Relaxed crystal structures

CaSn (Cmcm), relaxed in PBEsol:
{"group": "Cmcm", "cell": {"a": 4.734, "b": 11.463, "c": 4.324}, "sites": [["Ca", "4c", 0, 0.1345, 0.25], ["Sn", "4c", 0, 0.4149, 0.25]]}

HfSi (Cmcm), relaxed in PBEsol:
{"group": "Cmcm", "cell": {"a": 3.671, "b": 9.752, "c": 3.714}, "sites": [["Hf", "4c", 0, 0.146, 0.25], ["Si", "4c", 0, 0.4207, 0.25]]}

WB (Cmcm), relaxed in PBEsol:
{"group": "Cmcm", "cell": {"a": 3.153, "b": 8.445, "c": 3.084}, "sites": [["W", "4c", 0, 0.1447, 0.25], ["B", "4c", 0, 0.4386, 0.25]]}
